Relaxed point defects in Zr3Ta8C7 (C2/m)

Each is one defect in a periodic cell, named by the atoms that it adds and removes. Nearby atoms may have rearranged, and its site needn't be the most stable one. Unless it was free, the lattice is the bulk crystal's, which may come from another functional.

Cu in place of one Zr atom (C35CuTa40Zr14), relaxed in r2SCAN:
90
Lattice="-6.6649 7.9932 -0.0558 0 -15.9864 0 -19.5483 15.9864 11.4273" pbc="T T T"
C -2.175 -12.794 0.471
C -2.171 -9.591 0.485
C -2.171 -6.395 0.485
C -2.175 -3.192 0.471
C -2.184 0 0.458
Ta -4.25 -9.594 0.908
Ta -4.25 -6.392 0.908
Ta -4.249 -3.203 0.9
Ta -4.259 0 0.872
Ta -4.249 3.203 0.9
C -6.269 -6.394 1.627
C -6.265 -3.193 1.63
C -6.267 0 1.628
C -6.265 3.193 1.63
C -6.269 6.394 1.627
Zr -8.465 -6.396 2.096
Zr -8.466 -3.196 2.112
Zr -8.462 0 2.114
Zr -8.466 3.196 2.112
Zr -8.465 6.396 2.096
Ta -5.875 -7.993 3.054
Ta -5.884 -4.795 3.057
Ta -5.883 -1.593 3.056
Ta -5.883 1.593 3.056
Ta -5.884 4.795 3.057
C -7.995 -7.993 3.712
C -7.999 -4.795 3.719
C -8 -1.596 3.728
C -8 1.596 3.728
C -7.999 4.795 3.719
Ta -10.167 -4.798 4.268
Ta -10.177 -1.597 4.276
Ta -10.177 1.597 4.276
Ta -10.167 4.798 4.268
Ta -10.165 7.993 4.265
Ta -14.302 -1.597 5.094
Ta -14.302 1.597 5.094
Ta -14.326 4.801 5.109
Ta -14.326 7.993 5.117
Ta -14.326 11.185 5.109
C -16.417 1.601 5.664
C -16.435 4.807 5.672
C -16.459 7.993 5.674
C -16.435 11.179 5.672
C -16.417 14.385 5.664
Ta -11.891 -3.216 6.255
Ta -11.92 0 6.315
Ta -11.891 3.216 6.255
Ta -11.88 6.398 6.265
Ta -11.88 9.588 6.265
Ta -16.029 0 7.104
Ta -16.039 3.209 7.11
Ta -16.099 6.421 7.144
Ta -16.099 9.565 7.144
Ta -16.039 12.778 7.11
C -18.207 3.199 7.649
C -18.195 6.385 7.645
C -18.195 9.601 7.645
C -18.207 12.788 7.649
C -18.191 15.986 7.647
Ta -20.323 3.201 8.308
Ta -20.255 6.431 8.309
Ta -20.255 9.555 8.309
Ta -20.323 12.786 8.308
Ta -20.306 15.986 8.302
Zr -17.749 1.6 9.265
Zr -17.753 4.83 9.259
Zr -17.753 11.157 9.259
Zr -17.749 14.387 9.265
Cu -17.83 7.993 9.5
C -19.944 1.602 9.729
C -19.943 4.808 9.726
C -19.972 7.993 9.7
C -19.943 11.178 9.726
C -19.944 14.384 9.729
Ta -21.997 14.405 10.427
Ta -21.997 17.568 10.427
Ta -21.963 4.795 10.454
Ta -21.974 7.993 10.482
Ta -21.963 11.192 10.454
C -24.05 7.993 10.886
C -24.043 11.195 10.88
C -24.036 14.384 10.893
C -24.036 17.589 10.893
C -24.043 20.778 10.88
Zr -19.554 3.197 11.416
Zr -19.548 6.397 11.416
Zr -19.548 9.589 11.416
Zr -19.554 12.789 11.416
Zr -19.557 15.986 11.414

Cu in place of one Ta atom (C35CuTa39Zr15), relaxed in r2SCAN:
90
Lattice="-6.6649 7.9932 -0.0558 0 -15.9864 0 -19.5483 15.9864 11.4273" pbc="T T T"
Zr -6.657 -4.789 -0.057
Zr -6.657 4.789 -0.057
Zr -6.662 -1.597 -0.044
Zr -6.662 1.597 -0.044
C -2.163 -12.801 0.501
C -2.166 -9.592 0.494
C -2.166 -6.394 0.494
C -2.163 -3.185 0.501
C -2.163 0 0.507
Ta -4.241 -9.597 0.888
Ta -4.241 -6.39 0.888
Ta -4.239 -3.188 0.919
Ta -4.236 0 0.914
Ta -4.239 3.188 0.919
C -6.259 -6.392 1.63
C -6.259 6.392 1.63
C -6.266 -3.191 1.657
C -6.234 0 1.689
C -6.266 3.191 1.657
Zr -8.447 -6.415 2.133
Zr -8.467 -3.208 2.114
Zr -8.474 0 2.118
Zr -8.467 3.208 2.114
Zr -8.447 6.415 2.133
Ta -5.794 -7.993 2.999
Ta -5.886 -4.8 3.067
Ta -5.918 -1.611 3.097
Ta -5.918 1.611 3.097
Ta -5.886 4.8 3.067
C -7.815 -7.993 3.746
C -8.007 -4.817 3.725
C -8.016 -1.605 3.729
C -8.016 1.605 3.729
C -8.007 4.817 3.725
Cu -10.299 7.993 4.139
Ta -10.175 -4.819 4.27
Ta -10.177 -1.6 4.272
Ta -10.177 1.6 4.272
Ta -10.175 4.819 4.27
Ta -14.372 -1.569 5.11
Ta -14.372 1.569 5.11
Ta -14.333 4.778 5.108
Ta -14.347 7.993 5.109
Ta -14.333 11.209 5.108
C -9.797 -6.374 5.687
C -9.782 -3.201 5.716
C -9.787 0 5.72
C -9.782 3.201 5.716
C -9.797 6.374 5.687
Ta -11.865 6.383 6.238
Ta -11.865 9.604 6.238
Ta -11.891 -3.196 6.267
Ta -11.895 0 6.28
Ta -11.891 3.196 6.267
Ta -16.062 0 7.009
Ta -16.026 3.24 7.128
Ta -16.047 6.404 7.116
Ta -16.047 9.583 7.116
Ta -16.026 12.746 7.128
C -18.213 3.202 7.644
C -18.232 6.398 7.648
C -18.232 9.589 7.648
C -18.213 12.785 7.644
C -18.219 15.986 7.602
Ta -20.336 3.203 8.311
Ta -20.346 6.397 8.313
Ta -20.346 9.589 8.313
Ta -20.336 12.783 8.311
Ta -20.326 15.986 8.302
Zr -17.745 1.601 9.241
Zr -17.745 14.385 9.241
Zr -17.75 4.804 9.268
Zr -17.75 7.993 9.273
Zr -17.75 11.182 9.268
C -19.941 1.598 9.73
C -19.941 4.8 9.741
C -19.948 7.993 9.738
C -19.941 11.186 9.741
C -19.941 14.388 9.73
Ta -21.961 4.79 10.47
Ta -21.96 7.993 10.465
Ta -21.961 11.196 10.47
Ta -21.956 14.389 10.472
Ta -21.956 17.584 10.472
C -24.034 7.993 10.859
C -24.04 11.194 10.877
C -24.039 14.395 10.895
C -24.039 17.578 10.895
C -24.04 20.779 10.877
Zr -19.541 15.986 11.411

Cu in place of one C atom (C34CuTa40Zr15), relaxed in r2SCAN:
90
Lattice="-6.6649 7.9932 -0.0558 0 -15.9864 0 -19.5483 15.9864 11.4273" pbc="T T T"
Zr -6.663 -4.793 -0.044
Zr -6.663 -1.597 -0.038
Zr -6.663 1.597 -0.038
Zr -6.663 4.793 -0.044
C -2.162 -12.775 0.512
C -2.171 -9.59 0.493
C -2.171 -6.397 0.493
C -2.162 -3.211 0.512
C -2.172 0 0.527
Ta -4.244 -9.589 0.904
Ta -4.244 -6.397 0.904
Ta -4.244 -3.207 0.929
Ta -4.248 0 0.943
Ta -4.244 3.207 0.929
C -6.258 -6.39 1.632
C -6.262 -3.187 1.647
C -6.276 0 1.646
C -6.262 3.187 1.647
C -6.258 6.39 1.632
Zr -8.444 -6.392 2.116
Zr -8.459 -3.187 2.113
Zr -8.474 0 2.114
Zr -8.459 3.187 2.113
Zr -8.444 6.392 2.116
Ta -5.866 -7.993 3.041
Ta -5.854 -4.788 3.053
Ta -5.898 -1.589 3.076
Ta -5.898 1.589 3.076
Ta -5.854 4.788 3.053
C -7.968 -7.993 3.711
C -7.956 -4.779 3.72
C -8.021 -1.581 3.728
C -8.021 1.581 3.728
C -7.956 4.779 3.72
Ta -10.118 -4.773 4.243
Ta -10.118 4.773 4.243
Ta -10.192 -1.592 4.26
Ta -10.192 1.592 4.26
Ta -10.119 7.993 4.298
Ta -14.275 -1.61 5.084
Ta -14.275 1.61 5.084
Ta -14.345 4.813 5.108
Ta -14.313 7.993 5.133
Ta -14.345 11.174 5.108
C -9.783 -3.181 5.709
C -9.795 0 5.705
C -16.377 1.616 5.651
C -9.783 3.181 5.709
C -16.377 14.37 5.651
Ta -11.856 6.104 6.06
Ta -11.856 9.882 6.06
Ta -11.895 -3.158 6.272
Ta -11.929 0 6.285
Ta -11.895 3.158 6.272
Ta -15.885 0 7.074
Ta -16.023 3.211 7.11
Ta -16.083 6.408 7.103
Ta -16.083 9.578 7.103
Ta -16.023 12.775 7.11
Cu -18.572 15.986 7.352
C -18.198 3.236 7.657
C -18.213 6.408 7.674
C -18.213 9.578 7.674
C -18.198 12.751 7.657
Ta -20.31 3.197 8.316
Ta -20.322 6.398 8.327
Ta -20.322 9.588 8.327
Ta -20.31 12.79 8.316
Ta -20.681 15.986 8.457
Zr -17.724 1.633 9.278
Zr -17.746 4.806 9.277
Zr -17.735 7.993 9.289
Zr -17.746 11.181 9.277
Zr -17.724 14.354 9.278
C -19.963 1.609 9.737
C -19.946 4.791 9.745
C -19.946 11.195 9.745
C -19.963 14.377 9.737
C -19.941 7.993 9.759
Ta -21.961 4.792 10.475
Ta -21.969 7.993 10.459
Ta -21.961 11.194 10.475
Ta -21.981 14.38 10.515
Ta -21.981 17.593 10.515
C -24.051 7.993 10.851
C -24.045 11.184 10.873
C -24.045 14.391 10.913
C -24.045 17.582 10.913
C -24.045 20.788 10.873
Zr -26.206 7.993 11.368
